Relaxed structures from a DFT study of the gas-phase protolysis Al(CH3)2Cl + HN(CH3)2 → Al(N(CH3)2)(CH3)2 + HCl

They can include metastable forms and fragments. Learned potentials proposed many of the starting structures.

The reactants' complex (1 Al, 4 C, 1 Cl, 13 H and 1 N atoms, singlet), relaxed in ωB97X-D3(BJ):
20
pbc="F F F"
Al -0.195 -0.78 0.825
C 1.599 -0.953 1.6
H 1.624 -1.803 2.304
H 1.903 -0.064 2.18
H 2.383 -1.145 0.846
C -0.78 -1.964 -0.624
H -0.694 -3.019 -0.31
H -0.166 -1.862 -1.537
H -1.834 -1.807 -0.911
Cl -1.714 -0.363 2.316
C -1.443 1.365 -0.726
H -1.522 0.68 -1.58
H -2.29 1.187 -0.05
H -1.466 2.405 -1.09
N -0.186 1.081 -0.005
H -0.139 1.697 0.804
C 1.003 1.304 -0.848
H 1.003 2.316 -1.284
H 1.003 0.565 -1.662
H 1.91 1.161 -0.247
